Relaxed structures: Immm K2PtS2(011) on Fd-3m Ge(111)

4 cells of K2PtS2(011) on 6 of Ge(111), with [3-11] along [10-1]; the film is strained by +0.6% and −2.0% in the plane and +0.8% along its normal. The learned potential PET-MAD placed the film on the substrate, for up to three pairs of terminations. DFT then relaxed up to 6 Å on each side of the interface, with the rest of the substrate held and the rest of the film rigid, and the same atoms of each slab alone.

The interface (84 Ge, 6 H, 32 K, 16 Pt and 32 S atoms), relaxed in r2SCAN+rVV10:
170
Lattice="-8.0016 0 0 2.0004 -10.3944 0 0 0 57.6" pbc="T T F"
H -3.99 -9.239 6.536
H 0.011 -9.239 6.536
H -5.991 -5.774 6.536
H -1.99 -5.774 6.536
H -3.99 -2.309 6.536
H 0.011 -2.309 6.536
Ge -3.992 -9.238 8.078
Ge 0.009 -9.238 8.078
Ge -5.992 -5.773 8.078
Ge -1.992 -5.773 8.078
Ge -3.992 -2.308 8.078
Ge 0.009 -2.308 8.078
Ge -5.993 -8.083 8.857
Ge -1.992 -8.083 8.857
Ge -3.993 -4.618 8.857
Ge 0.008 -4.618 8.857
Ge -5.993 -1.153 8.857
Ge -1.992 -1.153 8.857
Ge -5.994 -8.084 11.302
Ge -1.993 -8.084 11.302
Ge -3.993 -4.619 11.302
Ge 0.008 -4.619 11.302
Ge -5.994 -1.154 11.302
Ge -1.993 -1.154 11.302
Ge -3.994 -6.929 12.124
Ge 0.007 -6.929 12.124
Ge -5.994 -3.464 12.124
Ge -1.994 -3.464 12.124
Ge -7.995 0 12.124
Ge -3.994 0 12.124
Ge -4.001 -6.93 14.573
Ge 0 -6.93 14.573
Ge -6.001 -3.465 14.573
Ge -2 -3.465 14.573
Ge -4.001 0 14.573
Ge 0 0 14.573
Ge -4.001 -9.239 15.39
Ge 0 -9.239 15.39
Ge -6.001 -5.775 15.39
Ge -2 -5.775 15.39
Ge -4.001 -2.31 15.39
Ge 0 -2.31 15.39
Ge -4.001 -9.239 17.84
Ge 0 -9.239 17.84
Ge -6.001 -5.775 17.84
Ge -2 -5.775 17.84
Ge -4.001 -2.31 17.84
Ge 0 -2.31 17.84
Ge -6.001 -8.085 18.657
Ge -2 -8.085 18.657
Ge -4.001 -4.62 18.657
Ge 0 -4.62 18.657
Ge -6.001 -1.155 18.657
Ge -2 -1.155 18.657
Ge -6.001 -8.085 21.106
Ge -2 -8.085 21.106
Ge -4.001 -4.62 21.106
Ge 0 -4.62 21.106
Ge -6.001 -1.155 21.106
Ge -2 -1.155 21.106
Ge -4.001 -6.93 21.923
Ge 0 -6.93 21.923
Ge -6.001 -3.465 21.923
Ge -2 -3.465 21.923
Ge -4.001 0 21.923
Ge 0 0 21.923
Ge -1.991 -3.46 24.346
Ge -2.003 -10.358 24.392
Ge -0.008 -6.956 24.382
Ge -3.997 -6.907 24.377
Ge -6.007 -3.459 24.382
Ge -0.017 -0.011 24.401
Ge -3.984 -2.283 25.119
Ge -4.036 -9.215 25.182
Ge -6.024 -5.783 25.167
Ge -1.978 -5.748 25.168
Ge -0.017 -2.323 25.225
Ge 0.012 -9.253 25.305
Ge -4.073 -2.394 27.534
Ge -3.911 -9.258 27.633
Ge -5.913 -5.762 27.622
Ge -2.096 -5.806 27.594
Ge 0.1 -2.312 27.72
Ge -0.118 -9.204 27.854
Ge -5.922 -8.076 28.399
Ge 0.006 -4.705 28.386
Ge -2.057 -1.304 28.419
Ge -5.897 -1.118 28.521
Ge -4.01 -4.589 28.561
Ge -2.132 -7.995 28.702
K -7.883 -0.23 30.809
S 0.119 -4.966 30.892
K -5.341 -2.954 30.968
S -2.294 -2.21 30.954
S -5.339 -7.665 31.091
K -2.831 -5.673 31.103
K -0.366 -8.148 31.165
S -2.892 -10.278 31.355
Pt -0.504 -3.109 32.228
Pt -6.086 -5.776 32.28
Pt -2.983 -0.563 32.51
Pt -3.558 -8.401 32.572
S -6.781 -3.949 33.621
S -4.333 -6.431 33.733
S -1.069 -1.343 33.685
S -1.708 -9.139 33.872
K 1.527 -8.647 34.227
K -3.487 -3.366 34.222
K -5.999 -0.857 34.228
K -1.023 -6.021 34.256
K -3.108 -7.941 36.397
K -5.608 -5.343 36.397
K -0.107 -2.744 36.397
K -2.608 -0.145 36.397
S -5.433 -10.092 36.903
S 0.069 -7.493 36.903
S -2.432 -4.894 36.903
S -4.932 -2.296 36.903
Pt -6.022 -8.166 38.14
Pt -0.521 -5.567 38.14
Pt -3.021 -2.968 38.14
Pt -5.522 -0.37 38.14
S -4.111 -8.838 39.374
S -6.611 -6.24 39.374
S -1.11 -3.641 39.374
S -3.611 -1.042 39.374
K -0.935 -8.388 39.883
K -3.435 -5.79 39.883
K -5.936 -3.191 39.883
K -0.435 -0.592 39.883
K -3.005 -10.293 42.065
K -5.505 -7.694 42.065
K -0.004 -5.095 42.065
K -2.505 -2.497 42.065
S 0.172 -9.844 42.571
S -2.329 -7.246 42.571
S -4.83 -4.647 42.571
S -7.33 -2.049 42.571
Pt -0.418 -7.918 43.808
Pt -2.918 -5.32 43.808
Pt -5.419 -2.721 43.808
Pt -7.919 -0.123 43.808
S 1.493 -8.591 45.042
S -1.007 -5.992 45.042
S -3.508 -3.394 45.042
S -6.008 -0.795 45.042
K -3.332 -8.141 45.55
K -5.833 -5.542 45.55
K -0.332 -2.944 45.55
K -2.832 -0.345 45.55
K -5.436 -10.063 47.683
K 0.065 -7.465 47.683
K -2.436 -4.866 47.683
K -4.936 -2.268 47.683
S -2.268 -9.601 48.212
S -4.768 -7.003 48.212
S 0.733 -4.404 48.212
S -1.768 -1.805 48.212
Pt -0.354 -10.265 49.446
Pt -2.854 -7.666 49.446
Pt -5.355 -5.067 49.446
Pt 0.146 -2.469 49.446
S -0.971 -8.362 50.697
S -3.471 -5.763 50.697
S -5.972 -3.164 50.697
S -0.471 -0.566 50.697
K -5.868 -7.924 51.079
K -0.367 -5.325 51.079
K -2.868 -2.727 51.079
K -5.368 -0.128 51.079

The strained slab of Immm K2PtS2(011) alone (32 K, 16 Pt and 32 S atoms), relaxed in r2SCAN+rVV10:
80
Lattice="-8.0016 0 0 2.0004 -10.3944 0 0 0 33.6" pbc="T T F"
K -0.612 -8.197 6.705
K -3.113 -5.598 6.705
K -5.614 -3 6.705
K -0.112 -0.401 6.705
S -3.006 -10.354 7.042
S -5.507 -7.755 7.042
S -0.006 -5.156 7.042
S -2.506 -2.558 7.042
Pt -3.625 -8.451 8.305
Pt -6.125 -5.853 8.305
Pt -0.624 -3.254 8.305
Pt -3.124 -0.655 8.305
S -1.715 -9.118 9.552
S -4.215 -6.52 9.552
S -6.715 -3.921 9.552
S -1.214 -1.323 9.552
K 1.463 -8.649 10.077
K -1.038 -6.05 10.077
K -3.538 -3.452 10.077
K -6.038 -0.853 10.077
K -3.14 -7.972 12.222
K -5.641 -5.374 12.222
K -0.14 -2.775 12.222
K -2.64 -0.176 12.222
S -5.465 -10.123 12.729
S 0.036 -7.524 12.729
S -2.465 -4.926 12.729
S -4.965 -2.327 12.729
Pt -6.054 -8.197 13.966
Pt -0.553 -5.598 13.966
Pt -3.054 -2.999 13.966
Pt -5.554 -0.401 13.966
S -4.144 -8.869 15.2
S -6.644 -6.271 15.2
S -1.143 -3.672 15.2
S -3.643 -1.073 15.2
K -0.967 -8.419 15.708
K -3.468 -5.821 15.708
K -5.968 -3.222 15.708
K -0.467 -0.623 15.708
K -3.038 -10.324 17.89
K -5.538 -7.725 17.89
K -0.037 -5.126 17.89
K -2.538 -2.528 17.89
S 0.139 -9.875 18.396
S -2.362 -7.277 18.396
S -4.862 -4.678 18.396
S -7.363 -2.08 18.396
Pt -0.45 -7.949 19.634
Pt -2.951 -5.351 19.634
Pt -5.451 -2.752 19.634
Pt -7.952 -0.154 19.634
S 1.461 -8.622 20.868
S -1.04 -6.023 20.868
S -3.54 -3.425 20.868
S -6.041 -0.826 20.868
K -3.365 -8.172 21.376
K -5.865 -5.573 21.376
K -0.364 -2.975 21.376
K -2.865 -0.376 21.376
K -5.469 -10.094 23.508
K 0.032 -7.496 23.508
K -2.468 -4.897 23.508
K -4.969 -2.299 23.508
S -2.3 -9.632 24.037
S -4.801 -7.034 24.037
S 0.7 -4.435 24.037
S -1.8 -1.837 24.037
Pt -0.387 -10.296 25.271
Pt -2.887 -7.697 25.271
Pt -5.388 -5.098 25.271
Pt 0.114 -2.5 25.271
S -1.004 -8.393 26.522
S -3.504 -5.794 26.522
S -6.004 -3.195 26.522
S -0.503 -0.597 26.522
K -5.901 -7.955 26.904
K -0.4 -5.356 26.904
K -2.9 -2.758 26.904
K -5.401 -0.159 26.904
